Relaxed structures: I41md TaAs(103) on Cc Cu2SiSe3(010)

5 cells of TaAs(103) on 3 of Cu2SiSe3(010), with [3-1-1] along [101]; the film is strained by −2.0% and −3.9% in the plane and +2.2% along its normal. The learned potential PET-MAD placed the film on the substrate, for up to three pairs of terminations. DFT then relaxed up to 6 Å on each side of the interface, with the rest of the substrate held and the rest of the film rigid, and the same atoms of each slab alone.

The interface (50 As, 48 Cu, 72 Se, 24 Si and 50 Ta atoms), relaxed in r2SCAN+rVV10:
244
Lattice="-4.5452 6.3166 0 -15.4141 -6.3166 0 0 0 50.4" pbc="T T F"
Se -17.592 -0.908 7.427
Se -10.939 -0.908 7.427
Se -4.286 -0.908 7.427
Se -15.346 -3.877 7.586
Se -13.238 2.44 7.586
Se -6.585 2.44 7.586
Si -17.223 -2.92 8.282
Si -10.57 -2.92 8.282
Si -8.462 3.396 8.282
Cu -14.851 -6.053 8.432
Cu -12.743 0.263 8.432
Cu -6.09 0.263 8.432
Cu -16.703 -0.162 9.526
Cu -10.049 -0.162 9.526
Cu -3.396 -0.162 9.526
Se -12.015 -4.019 9.58
Se -9.907 2.298 9.58
Se -3.254 2.298 9.58
Cu -14.309 -3.243 9.672
Cu -12.201 3.074 9.672
Cu -5.548 3.074 9.672
Se -14.34 -0.817 9.799
Se -7.686 -0.816 9.799
Se -5.579 5.5 9.799
Cu -11.051 -3.156 11.587
Se -17.68 -0.764 11.642
Se -11.027 -0.764 11.642
Se -4.374 -0.764 11.642
Si -13.204 -0.161 11.616
Si -6.551 -0.161 11.616
Cu -8.943 3.161 11.587
Cu -2.29 3.161 11.587
Si -4.443 6.156 11.616
Se -15.406 -4.074 11.695
Se -13.298 2.242 11.695
Se -6.645 2.242 11.695
Se -14.359 -0.912 13.54
Se -7.706 -0.912 13.54
Se -5.598 5.404 13.54
Se -12.065 -3.931 13.609
Si -14.235 -3.311 13.61
Cu -16.632 -0.002 13.635
Cu -9.979 -0.002 13.635
Cu -3.326 -0.002 13.635
Se -9.957 2.386 13.609
Se -3.304 2.386 13.609
Si -12.127 3.006 13.61
Si -5.474 3.006 13.61
Se -15.375 -3.958 15.448
Se -13.267 2.358 15.448
Se -6.614 2.358 15.448
Cu -19.905 -0.017 15.483
Cu -13.252 -0.017 15.483
Cu -6.598 -0.017 15.483
Cu -17.632 -3.175 15.599
Cu -10.979 -3.175 15.599
Se -17.647 -0.8 15.633
Se -10.994 -0.8 15.633
Se -4.341 -0.8 15.633
Cu -8.871 3.141 15.599
Cu -14.36 -3.161 17.447
Cu -12.252 3.156 17.447
Cu -5.599 3.156 17.447
Se -12.087 -4.071 17.542
Se -14.338 -0.773 17.473
Se -7.684 -0.773 17.473
Si -16.508 -0.152 17.471
Si -9.854 -0.152 17.471
Si -3.201 -0.152 17.471
Se -9.979 2.246 17.542
Se -3.326 2.246 17.542
Se -5.577 5.544 17.473
Se -17.686 -0.912 19.382
Se -11.033 -0.912 19.382
Se -4.38 -0.912 19.382
Se -15.392 -3.931 19.452
Si -17.562 -3.311 19.453
Si -10.909 -3.311 19.453
Cu -13.306 -0.002 19.478
Cu -6.653 -0.002 19.478
Se -13.284 2.386 19.452
Se -6.63 2.386 19.452
Si -8.801 3.006 19.453
Cu -4.545 6.314 19.478
Se -12.048 -3.958 21.291
Cu -16.578 -0.017 21.326
Cu -9.925 -0.017 21.326
Cu -3.272 -0.017 21.326
Se -9.94 2.358 21.291
Se -3.287 2.358 21.291
Cu -14.305 -3.175 21.441
Cu -12.198 3.141 21.441
Cu -5.544 3.141 21.441
Se -14.32 -0.8 21.476
Se -7.667 -0.8 21.476
Se -5.56 5.517 21.476
Cu -11.033 -3.161 23.29
Se -17.664 -0.773 23.316
Se -11.011 -0.773 23.316
Se -4.358 -0.773 23.316
Si -19.834 -0.152 23.314
Si -13.181 -0.152 23.314
Si -6.528 -0.152 23.314
Cu -8.925 3.156 23.29
Cu -2.272 3.156 23.29
Se -15.413 -4.071 23.385
Se -13.305 2.246 23.385
Se -6.652 2.246 23.385
Se -14.394 -0.917 25.189
Se -7.732 -0.926 25.209
Se -12.077 -3.973 25.304
Si -14.238 -3.306 25.297
Cu -10.001 -0.033 25.338
Cu -3.278 0.046 25.287
Se -9.974 2.345 25.259
Se -3.276 2.418 25.282
Si -12.142 2.979 25.336
Si -5.47 2.989 25.305
Se -5.587 5.409 25.253
Cu -16.72 -0.056 25.411
Cu -13.059 -0.014 26.928
Se -15.421 -3.874 27.143
Cu -6.542 -0.005 27.086
Cu -15.435 -6.251 27.222
Cu -10.895 -3.248 27.226
Se -4.347 -0.824 27.209
Se -13.191 2.295 27.208
Se -6.571 2.388 27.155
Cu -8.825 3.154 27.156
Cu -17.68 -3.054 27.292
Se -10.898 -0.908 27.352
Se -17.737 -0.682 27.503
Se -14.281 -0.715 28.841
Si -9.445 -0.138 28.908
Se -3.84 2.516 28.91
Se -7.488 -1.421 28.986
Cu -14.163 -3.203 29.063
Se -1.384 -0.127 29.218
Si -16.37 -0.005 29.214
Si -3.729 0.103 29.193
Se -9.339 2.07 29.173
Se -11.862 -3.974 29.425
Cu -5.741 3.872 30.037
Cu -12.798 2.812 30.139
As -15.628 -3.063 30.962
As -6.399 0.886 30.951
As -12.565 -1.603 31.132
As -9.629 -0.554 31.185
As -3.225 2 31.21
As -16.972 -0.094 31.575
Ta -7.242 -1.439 31.715
Ta -0.96 0.931 31.708
As -13.871 1.209 31.687
As -10.777 2.547 31.712
As -7.677 3.781 31.651
As -4.371 4.967 31.747
Ta -13.386 -3.971 31.767
Ta -10.445 -2.844 31.78
Ta -4.266 -0.237 31.776
Ta -8.504 1.479 32.39
Ta -17.623 -2.39 32.52
Ta -14.673 -1.104 32.507
Ta -5.409 2.699 32.522
Ta -11.641 0.25 32.569
As -2.447 0.035 33.643
As -14.764 -5.04 33.695
As -11.726 -3.775 33.737
As -8.648 -2.479 33.652
As -5.577 -1.24 33.709
Ta -14.003 1.511 34.34
Ta -7.84 4.035 34.313
Ta -4.753 5.28 34.329
Ta -17.075 0.222 34.352
As -9.853 0.474 34.418
As -6.813 1.7 34.407
Ta -10.95 2.772 34.361
As -3.692 2.968 34.444
As -16.02 -2.091 34.451
As -12.983 -0.82 34.455
Ta -13.785 -3.147 35.118
Ta -10.704 -1.856 35.104
Ta -7.634 -0.616 35.108
Ta -4.537 0.652 35.096
Ta -1.438 1.896 35.107
As -18.473 -0.758 36.333
As -15.39 0.506 36.333
As -12.307 1.769 36.333
As -9.225 3.032 36.333
As -6.142 4.296 36.333
Ta -16.214 -1.813 37.012
Ta -13.131 -0.549 37.012
Ta -10.048 0.714 37.012
Ta -6.965 1.977 37.012
Ta -3.882 3.241 37.012
As -15.168 -4.143 37.055
As -12.086 -2.88 37.055
As -9.003 -1.616 37.055
As -5.92 -0.353 37.055
As -2.837 0.91 37.055
Ta -12.914 -5.191 37.737
Ta -9.831 -3.927 37.737
Ta -6.748 -2.664 37.737
Ta -3.665 -1.401 37.737
Ta -0.583 -0.137 37.737
As -17.605 -2.781 39.009
As -14.522 -1.518 39.009
As -11.439 -0.255 39.009
As -8.357 1.009 39.009
As -5.274 2.272 39.009
Ta -15.321 -3.898 39.638
Ta -12.239 -2.635 39.638
Ta -9.156 -1.371 39.638
Ta -6.073 -0.108 39.638
As -18.805 0.029 39.632
Ta -2.99 1.155 39.638
As -15.723 1.293 39.632
As -12.64 2.556 39.632
As -9.557 3.819 39.632
As -6.474 5.083 39.632
Ta -16.545 -1.026 40.692
Ta -13.462 0.238 40.692
Ta -10.379 1.501 40.692
Ta -7.296 2.764 40.692
Ta -4.213 4.028 40.692
As -13.568 -3.759 41.563
As -10.485 -2.496 41.563
As -7.402 -1.233 41.563
As -4.32 0.031 41.563
As -1.237 1.294 41.563
Ta -18.956 0.262 42.096
Ta -15.874 1.525 42.096
Ta -12.791 2.789 42.096
Ta -9.708 4.052 42.096
Ta -6.625 5.315 42.096
Ta -15.732 -2.903 42.499
Ta -12.649 -1.64 42.499
Ta -9.567 -0.376 42.499
Ta -6.484 0.887 42.499
Ta -3.401 2.15 42.499
As -17.976 -1.818 42.994
As -14.893 -0.555 42.994
As -11.81 0.708 42.994
As -8.727 1.972 42.994
As -5.644 3.235 42.994

The strained slab of I41md TaAs(103) alone (50 As and 50 Ta atoms), relaxed in r2SCAN+rVV10:
100
Lattice="-4.5452 6.3166 0 -15.4141 -6.3166 0 0 0 25.6" pbc="T T F"
As -15.647 -3.059 6.724
As -12.564 -1.796 6.724
As -9.481 -0.533 6.724
As -6.399 0.731 6.724
As -3.316 1.994 6.724
As -16.949 0.026 7.443
As -13.866 1.29 7.443
As -10.783 2.553 7.443
As -7.701 3.816 7.443
As -4.618 5.08 7.443
Ta -13.462 -3.968 7.699
Ta -10.379 -2.705 7.699
Ta -7.296 -1.442 7.699
Ta -4.213 -0.178 7.699
Ta -1.131 1.085 7.699
Ta -17.76 -2.334 8.194
Ta -14.677 -1.07 8.194
Ta -11.595 0.193 8.194
Ta -8.512 1.456 8.194
Ta -5.429 2.72 8.194
As -14.807 -5.051 9.543
As -11.724 -3.788 9.543
As -8.642 -2.524 9.543
As -5.559 -1.261 9.543
As -2.476 0.002 9.543
Ta -17.1 0.213 10.109
Ta -14.017 1.476 10.109
Ta -10.934 2.74 10.109
Ta -7.851 4.003 10.109
Ta -4.768 5.266 10.109
As -16.055 -2.088 10.153
As -12.972 -0.825 10.153
As -9.889 0.439 10.153
As -6.807 1.702 10.153
As -3.724 2.965 10.153
Ta -13.806 -3.134 10.875
Ta -10.723 -1.871 10.875
Ta -7.64 -0.607 10.875
Ta -4.557 0.656 10.876
Ta -1.475 1.919 10.875
As -18.486 -0.769 12.092
As -15.403 0.495 12.092
As -12.32 1.758 12.092
As -9.237 3.021 12.092
As -6.154 4.285 12.092
As -15.181 -4.154 12.815
As -12.098 -2.891 12.815
Ta -16.226 -1.824 12.772
As -9.015 -1.627 12.815
Ta -13.143 -0.56 12.772
As -5.932 -0.364 12.815
Ta -10.06 0.703 12.772
As -2.849 0.899 12.815
Ta -6.978 1.966 12.772
Ta -3.895 3.23 12.772
Ta -12.926 -5.202 13.497
Ta -9.843 -3.938 13.497
Ta -6.76 -2.675 13.497
Ta -3.678 -1.412 13.497
Ta -0.595 -0.148 13.497
As -17.617 -2.792 14.769
As -14.534 -1.529 14.769
As -11.452 -0.265 14.769
As -8.369 0.998 14.769
As -5.286 2.261 14.769
Ta -15.334 -3.909 15.398
Ta -12.251 -2.646 15.398
Ta -9.168 -1.382 15.398
Ta -6.085 -0.119 15.398
As -18.818 0.018 15.392
Ta -3.003 1.144 15.398
As -15.735 1.282 15.392
As -12.652 2.545 15.392
As -9.569 3.808 15.392
As -6.486 5.072 15.392
Ta -16.557 -1.037 16.452
Ta -13.474 0.227 16.452
Ta -10.391 1.49 16.452
Ta -7.309 2.753 16.452
Ta -4.226 4.017 16.452
As -13.58 -3.77 17.322
As -10.498 -2.507 17.322
As -7.415 -1.244 17.322
As -4.332 0.02 17.322
As -1.249 1.283 17.322
Ta -18.969 0.251 17.856
Ta -15.886 1.514 17.856
Ta -12.803 2.778 17.856
Ta -9.72 4.041 17.856
Ta -6.637 5.304 17.856
Ta -15.745 -2.914 18.259
Ta -12.662 -1.651 18.259
Ta -9.579 -0.387 18.259
Ta -6.496 0.876 18.259
Ta -3.413 2.139 18.259
As -17.988 -1.829 18.754
As -14.905 -0.566 18.754
As -11.822 0.697 18.754
As -8.74 1.961 18.754
As -5.657 3.224 18.754
